Relaxed point defects in BaSiO3 (P212121)

Each is one defect in a periodic cell, named by the atoms that it adds and removes. Nearby atoms may have rearranged, and its site needn't be the most stable one. Unless it was free, the lattice is the bulk crystal's, which may come from another functional.

Ga in place of one Si atom (Ba16GaO48Si15, charge -1), loosely relaxed in r2SCAN:
80
Lattice="9.1779 -5.6175 0 -9.1779 -5.6175 0 0 0 -12.4751" pbc="T T T"
O -3.181 -7.228 -11.895
O 6.059 -7.187 -11.941
O 1.455 -1.6 -11.937
O 1.492 -7.288 -11.736
Si -1.523 -7.285 -11.592
Si -1.505 -1.671 -11.551
Si -6.107 -7.292 -11.546
Si 3.115 -7.318 -11.48
O -1.205 -8.83 -11.275
O 3.496 -8.85 -11.177
O -1.204 -3.204 -11.195
O 3.393 -3.209 -11.225
Ba 1.068 -10.108 -10.751
Ba 1.057 -4.62 -10.753
Ba -3.518 -4.597 -10.68
Ba 5.647 -4.543 -10.74
O -5.814 -6.227 -10.387
O -1.228 -6.243 -10.403
O 3.5 -6.232 -10.36
O 7.985 -6.208 -10.412
O -3.402 -9.078 -8.324
O 1.193 -9.064 -8.316
O -3.388 -3.44 -8.301
O 1.196 -3.437 -8.328
Ba -1.041 -7.399 -8.065
Ba -1.039 -1.788 -8.067
Ba -5.639 -7.407 -8.049
Ba 3.563 -7.393 -8.019
O -3.39 -6.054 -7.473
O 1.195 -6.042 -7.468
O -7.987 -6.051 -7.422
O 5.799 -6.059 -7.42
Si 1.502 -10.119 -7.157
Si -3.079 -4.514 -7.159
Si 1.5 -4.497 -7.172
Si 6.093 -4.508 -7.158
O -1.463 -10.007 -6.792
O -6.055 -4.405 -6.782
O -1.461 -4.416 -6.782
O 3.122 -4.395 -6.788
O 0.827 -9.654 -5.704
O -3.753 -4.091 -5.697
O 5.418 -4.051 -5.703
O 0.829 -4.048 -5.712
Si -0.797 -9.546 -5.337
Si -5.372 -3.947 -5.332
Si -0.79 -3.937 -5.332
Si 3.796 -3.943 -5.333
O -1.113 -7.998 -5.08
O 3.528 -8.007 -5.086
O -1.099 -2.384 -5.085
O 3.492 -2.394 -5.052
Ba -3.342 -6.669 -4.457
Ba 1.262 -6.695 -4.503
Ba 1.24 -1.046 -4.496
Ba 5.851 -6.66 -4.433
O -5.698 -4.984 -4.159
O -1.103 -4.973 -4.154
O 3.489 -4.995 -4.17
O 8.07 -4.972 -4.166
O 1.163 -7.927 -2.278
O -3.506 -7.766 -2.078
O -3.526 -2.187 -2.081
O 1.121 -2.088 -2.125
Ba -1.206 -9.403 -1.777
Ba -5.865 -3.855 -1.761
Ba 3.326 -3.814 -1.798
Ba -1.213 -3.921 -1.716
O 5.66 -5.207 -1.216
O -8.11 -5.165 -1.104
O -3.503 -5.186 -1.14
O 1.15 -4.96 -1.071
Ga 0.887 -6.737 -0.962
Si 5.355 -6.752 -0.912
Si -3.806 -6.738 -0.886
Si 0.785 -1.112 -0.906
O -0.96 -6.826 -0.583
O 3.739 -6.882 -0.503
O -5.437 -6.845 -0.531
O -0.831 -1.28 -0.546

Ga in place of one Si atom (Ba16GaO48Si15, charge +1), loosely relaxed in r2SCAN:
80
Lattice="9.1779 -5.6175 0 -9.1779 -5.6175 0 0 0 -12.4751" pbc="T T T"
O -3.172 -7.336 -11.932
O 6.054 -7.298 -11.928
O 1.457 -1.289 -11.94
Si -6.137 -7.308 -11.625
Si -1.54 -7.329 -11.584
Si -1.501 -1.696 -11.558
O 1.513 -7.143 -11.546
O 3.183 -3.279 -11.45
O -1.106 -8.859 -11.364
O -1.097 -3.238 -11.364
Si 3.158 -7.34 -11.346
O 3.392 -8.871 -10.945
Ba 5.587 -4.505 -10.746
Ba -3.508 -4.595 -10.63
Ba 1.026 -10.226 -10.398
O -5.681 -6.346 -10.431
O -1.264 -6.271 -10.417
O 7.912 -6.276 -10.364
Ba 1.02 -4.585 -10.415
O 3.578 -6.196 -10.314
O -3.397 -9.028 -8.39
O -3.382 -3.38 -8.289
O 1.159 -3.186 -8.243
O 1.244 -8.811 -8.088
Ba 3.582 -7.369 -7.979
Ba -1.052 -7.326 -7.999
Ba -5.624 -7.234 -7.996
Ba -1.11 -1.62 -7.925
O -8.028 -5.847 -7.838
O 1.218 -5.808 -7.597
O -3.332 -5.981 -7.462
O 5.695 -5.95 -7.284
Si 6.05 -4.393 -7.155
Si 1.496 -10.071 -7.135
Si -3.058 -4.437 -7.131
Si 1.497 -4.295 -7.142
O -1.492 -9.961 -6.818
O 3.107 -4.137 -6.772
O -6.073 -4.556 -6.71
O -1.45 -4.265 -6.747
O 5.41 -3.756 -5.753
O -3.759 -4.053 -5.675
O 0.827 -3.983 -5.654
O 0.782 -9.878 -5.649
Si -0.831 -9.572 -5.34
Si -5.38 -3.974 -5.307
Si -0.791 -3.893 -5.264
Si 3.81 -3.844 -5.297
O -1.017 -7.998 -5.104
O 3.449 -8.04 -5.146
O -1.092 -2.373 -4.858
Ba 1.268 -6.636 -4.734
O 3.435 -2.402 -4.709
Ba -3.297 -6.704 -4.47
Ba 5.761 -6.692 -4.469
O 3.595 -5.062 -4.286
O -1.105 -5.012 -4.163
O 7.908 -4.948 -4.167
Ba 1.235 -1.01 -4.224
O -5.64 -4.97 -4.083
O 1.485 -7.64 -2.304
O 1.557 -6.073 -2.171
O -3.497 -7.882 -2.08
O -3.563 -2.268 -2.057
Ba 3.385 -3.846 -1.942
O 1.012 -2.433 -1.88
Ba -1.385 -3.843 -1.828
Ba -1.406 -9.654 -1.739
Ba -5.757 -4.027 -1.695
O -8.12 -5.35 -1.648
O -3.468 -5.281 -1.165
O 5.552 -5.304 -1.177
Si 5.3 -6.859 -0.866
Si -3.801 -6.828 -0.912
Si 0.741 -1.148 -0.946
Ga 0.833 -6.952 -0.698
O -5.437 -6.875 -0.606
O -0.942 -6.791 -0.582
O -0.868 -1.117 -0.525
O 3.713 -7.064 -0.415

Ga in place of one Si atom (Ba16GaO48Si15, atomic moments summing to 0.9 μB), loosely relaxed in r2SCAN:
80
Lattice="9.1779 -5.6175 0 -9.1779 -5.6175 0 0 0 -12.4751" pbc="T T T"
O -3.171 -7.212 -11.898
O 6.043 -7.18 -11.945
O 1.445 -1.597 -11.934
O 1.493 -7.299 -11.74
Si -1.519 -7.281 -11.606
Si -1.52 -1.664 -11.553
Si -6.116 -7.291 -11.549
Si 3.118 -7.32 -11.485
O -1.195 -8.828 -11.33
O 3.501 -8.849 -11.179
O -1.211 -3.197 -11.198
O 3.384 -3.212 -11.249
Ba 1.064 -10.133 -10.727
Ba -3.525 -4.595 -10.651
Ba 1.052 -4.598 -10.702
Ba 5.636 -4.542 -10.722
O -5.815 -6.231 -10.389
O -1.205 -6.248 -10.417
O 3.486 -6.227 -10.37
O 7.972 -6.2 -10.415
O -3.397 -9.063 -8.319
O 1.2 -9.057 -8.313
O -3.381 -3.427 -8.289
O 1.19 -3.435 -8.322
Ba -1.048 -1.778 -8.051
Ba -5.647 -7.393 -8.034
Ba -1.033 -7.392 -8.038
Ba 3.561 -7.396 -8.017
O -3.386 -6.044 -7.5
O -7.998 -6.046 -7.438
O 1.2 -6.039 -7.449
O 5.791 -6.047 -7.427
Si 1.501 -10.119 -7.157
Si -3.074 -4.51 -7.155
Si 1.503 -4.49 -7.163
Si 6.092 -4.498 -7.155
O -1.464 -10.002 -6.789
O -6.054 -4.424 -6.782
O -1.456 -4.427 -6.773
O 3.122 -4.383 -6.782
O 0.829 -9.658 -5.701
O -3.753 -4.108 -5.691
O 0.832 -4.049 -5.701
O 5.419 -4.047 -5.697
Si -0.794 -9.556 -5.332
Si -5.374 -3.96 -5.333
Si -0.788 -3.95 -5.322
Si 3.798 -3.947 -5.324
O -1.108 -8.009 -5.052
O 3.525 -8.017 -5.097
O -1.106 -2.402 -5.057
O 3.494 -2.405 -5.01
Ba 1.27 -6.714 -4.573
Ba -3.338 -6.672 -4.468
Ba 5.843 -6.675 -4.462
Ba 1.233 -1.052 -4.501
O -5.7 -4.988 -4.152
O 3.484 -5.009 -4.167
O 8.068 -4.988 -4.166
O -1.087 -4.991 -4.143
O 1.169 -7.939 -2.285
O -3.514 -7.776 -2.066
O -3.538 -2.189 -2.08
O 1.112 -2.101 -2.109
Ba -1.243 -9.471 -1.779
Ba -5.839 -3.907 -1.755
Ba -1.277 -3.831 -1.776
Ba 3.352 -3.773 -1.83
O 5.634 -5.205 -1.228
O -8.115 -5.161 -1.108
O -3.492 -5.187 -1.149
O 1.118 -4.982 -1.099
Ga 0.894 -6.774 -0.948
Si -3.812 -6.735 -0.882
Si 5.338 -6.749 -0.916
Si 0.776 -1.107 -0.903
O -0.948 -6.799 -0.599
O 3.717 -6.882 -0.516
O -5.439 -6.833 -0.53
O -0.844 -1.267 -0.547
